Relaxed structures: Fm-3m HgF2(110) on F-43m AlP(110)

1 cell of HgF2(110) on 1 of AlP(110), with [1-10] along [1-10]; the film is strained by −1.4% and −1.4% in the plane and +2.2% along its normal. The learned potential PET-MAD placed the film on the substrate, for up to three pairs of terminations. DFT then relaxed up to 6 Å on each side of the interface, with the rest of the substrate held and the rest of the film rigid, and the same atoms of each slab alone.

The interface (10 Al, 24 F, 12 Hg and 10 P atoms), relaxed in r2SCAN+rVV10:
56
Lattice="3.8633 0 0 0 5.4636 0 0 0 56" pbc="T T F"
P 3.858 1.223 7.086
Al 1.927 2.326 7.694
Al 3.863 0.003 9.108
P 1.93 4.099 9.203
P 0 1.342 11.102
Al 1.933 2.717 11.14
Al 0 0 13.048
P 1.932 4.098 13.048
P 0 1.366 14.98
Al 1.932 2.732 14.98
Al 0 0 16.912
P 1.932 4.098 16.912
P 0 1.366 18.843
Al 1.932 2.732 18.843
Al 0.002 0.016 20.808
P 1.934 4.102 20.766
P 0.004 1.341 22.745
Al 1.936 2.709 22.697
P 1.938 4.272 24.511
Al 0.006 0.092 24.962
F 0.007 1.667 25.659
Hg 1.939 3.092 26.582
F 0.007 4.99 26.713
F 1.942 1.8 28.339
Hg 0.01 0.422 28.793
F 1.941 4.497 28.777
F 0.01 1.896 30.556
Hg 1.941 3.265 30.746
F 0.009 4.635 30.774
Hg 0.01 0.571 32.7
F 1.943 1.94 32.702
F 1.94 4.666 32.697
F 0.008 1.934 34.699
Hg 1.942 3.303 34.702
F 0.012 4.672 34.704
Hg 0.01 0.571 36.703
F 1.943 1.94 36.706
F 1.94 4.666 36.701
F 0.008 1.934 38.702
Hg 1.942 3.303 38.705
F 0.012 4.672 38.707
Hg 0.01 0.571 40.706
F 1.943 1.94 40.709
F 1.94 4.666 40.704
F 0.008 1.934 42.705
Hg 1.942 3.303 42.708
F 0.012 4.672 42.71
Hg 0.008 0.57 44.7
F 2.002 1.932 44.703
F 1.879 4.668 44.701
F 0.179 1.965 46.693
F 3.699 4.641 46.696
Hg 1.939 3.301 46.77
Hg 0 0.567 48.744
F 2.305 1.899 48.856
F 1.566 4.702 48.854

The strained slab of Fm-3m HgF2(110) alone (24 F and 12 Hg atoms), relaxed in r2SCAN+rVV10:
36
Lattice="3.8633 0 0 0 5.4636 0 0 0 35.84" pbc="T T F"
F 0.387 1.982 6.805
F 3.497 4.639 6.804
Hg 1.942 3.31 6.916
Hg 0.011 0.579 8.882
F 2.119 1.925 8.933
F 1.766 4.695 8.934
F 0.089 1.945 10.92
Hg 1.945 3.312 10.94
F 3.799 4.681 10.92
Hg 0.013 0.583 12.918
F 1.947 1.952 12.921
F 1.943 4.678 12.916
F 0.011 1.946 14.917
Hg 1.945 3.314 14.92
F 0.015 4.684 14.922
Hg 0.013 0.583 16.922
F 1.947 1.952 16.924
F 1.943 4.678 16.919
F 0.011 1.946 18.921
Hg 1.945 3.314 18.923
F 0.015 4.684 18.925
Hg 0.013 0.583 20.925
F 1.947 1.952 20.927
F 1.943 4.678 20.922
F 0.011 1.946 22.924
Hg 1.945 3.314 22.926
F 0.015 4.684 22.929
Hg 0.011 0.582 24.919
F 2.005 1.944 24.921
F 1.882 4.68 24.92
F 0.183 1.977 26.911
F 3.703 4.652 26.914
Hg 1.943 3.313 26.988
Hg 0.004 0.579 28.962
F 2.308 1.91 29.075
F 1.57 4.714 29.072
